Relaxed surfaces of BaCu2O2 (I41/amd)

Miller indices refer to the conventional cell with roughly a = 5.7 Å, c = 10.1 Å. A slab's termination, or an adsorbate's site, needn't be the most stable one. Unless it was free, the lattice is the bulk crystal's, which may come from another functional.

A (101) slab (12 Ba, 24 Cu and 24 O atoms), relaxed in r2SCAN:
60
Lattice="6.4484 0 0 -1.3584 10.2656 0 0 0 30.7258" pbc="T T F"
Ba 3.536 3.537 8.466
Ba -0.683 8.104 8.481
O 1.818 0.357 8.589
O 4.552 5.788 8.621
Cu 2.157 10.158 9.045
O 5.067 2.305 10.075
Cu 5.462 0.534 10.247
O 1.101 7.422 10.162
Cu 0.291 3.013 10.286
Cu 1.519 5.662 10.335
Cu 2.76 8.171 10.301
Cu 1.73 0.659 10.414
Cu 4.623 5.755 10.419
O 1.887 3.881 10.456
O 4.359 9.019 10.574
O 2.174 0.55 12.226
Ba 3.581 3.002 12.222
O 4.794 5.638 12.241
Ba -0.292 8.155 12.281
Cu 0.664 1.272 12.909
Cu 3.269 6.38 12.889
Ba 0.352 4.623 13.492
Ba 2.88 9.76 13.471
O 5.584 2.002 13.563
O 1.75 7.133 13.555
O 2.344 3.623 14.899
O 4.871 8.788 14.905
Cu 2.653 1.883 15.366
Cu 5.807 1.902 15.369
Cu 3.903 4.459 15.363
Cu 1.999 7.017 15.356
Cu 5.154 7.036 15.36
Cu 0 9.592 15.363
O 2.936 0.131 15.821
O 5.463 5.296 15.827
O 6.057 1.785 17.171
Ba 1.006 4.296 17.234
O 2.223 6.917 17.163
Ba 3.569 9.425 17.255
Cu 4.538 2.539 17.837
Cu 0.694 7.647 17.817
Ba 1.651 0.764 18.445
O 3.013 3.28 18.485
Ba 4.226 5.916 18.503
O -0.815 8.368 18.5
O 2.089 10.165 20.151
Cu 3.183 3.164 20.307
O -0.528 5.038 20.27
Cu -0.372 8.259 20.311
Cu 5.046 0.747 20.425
Cu -0.16 3.257 20.39
Cu 1.067 5.906 20.44
Cu 2.344 8.385 20.479
O 0.257 1.496 20.563
O 2.739 6.614 20.65
Cu 4.291 9.026 21.681
O 3.255 3.131 22.105
O -0.459 8.561 22.137
Ba 2.041 0.814 22.245
Ba 4.271 5.382 22.26
